Relaxed surfaces of AlSi3C4Li (Pmn21)

Miller indices refer to the conventional cell with roughly a = 6.4 Å, b = 5.5 Å, c = 5.2 Å. A slab's termination, or an adsorbate's site, needn't be the most stable one. Unless it was free, the lattice is the bulk crystal's, which may come from another functional.

A (010) slab (4 Al, 16 C, 4 Li and 12 Si atoms), relaxed in r2SCAN:
36
Lattice="5.1526 0 0 0 6.3625 0 0 0 24.932" pbc="T T F"
Li 3.196 3.181 6.508
C 3.188 1.575 7.909
C 3.188 4.787 7.909
Si 4.909 1.586 8.225
Si 4.909 4.777 8.225
C 0.64 0 8.602
Si 2.542 0 8.62
C 0.488 3.181 8.834
Al 2.488 3.181 8.86
Al 0.043 0 10.534
C 3.062 0 10.558
Si 4.986 3.181 10.691
C 3.111 3.181 10.766
Si 2.473 1.555 11.469
Si 2.473 4.808 11.469
C 0.544 1.656 11.593
C 0.544 4.706 11.593
Li 3.97 0 12.389
Li 1.393 3.181 12.543
C 3.12 1.525 13.339
C 3.12 4.838 13.339
Si 5.05 1.627 13.463
Si 5.05 4.736 13.463
C 0.535 0 14.166
Si 2.41 0 14.241
C 0.485 3.181 14.374
Al 2.619 3.181 14.398
C 3.064 0 16.098
Al 5.064 0 16.072
C 3.216 3.181 16.33
Si 5.119 3.181 16.312
Si 2.333 1.595 16.707
Si 2.333 4.767 16.707
C 0.612 1.606 17.023
C 0.612 4.756 17.023
Li 0.62 0 18.424
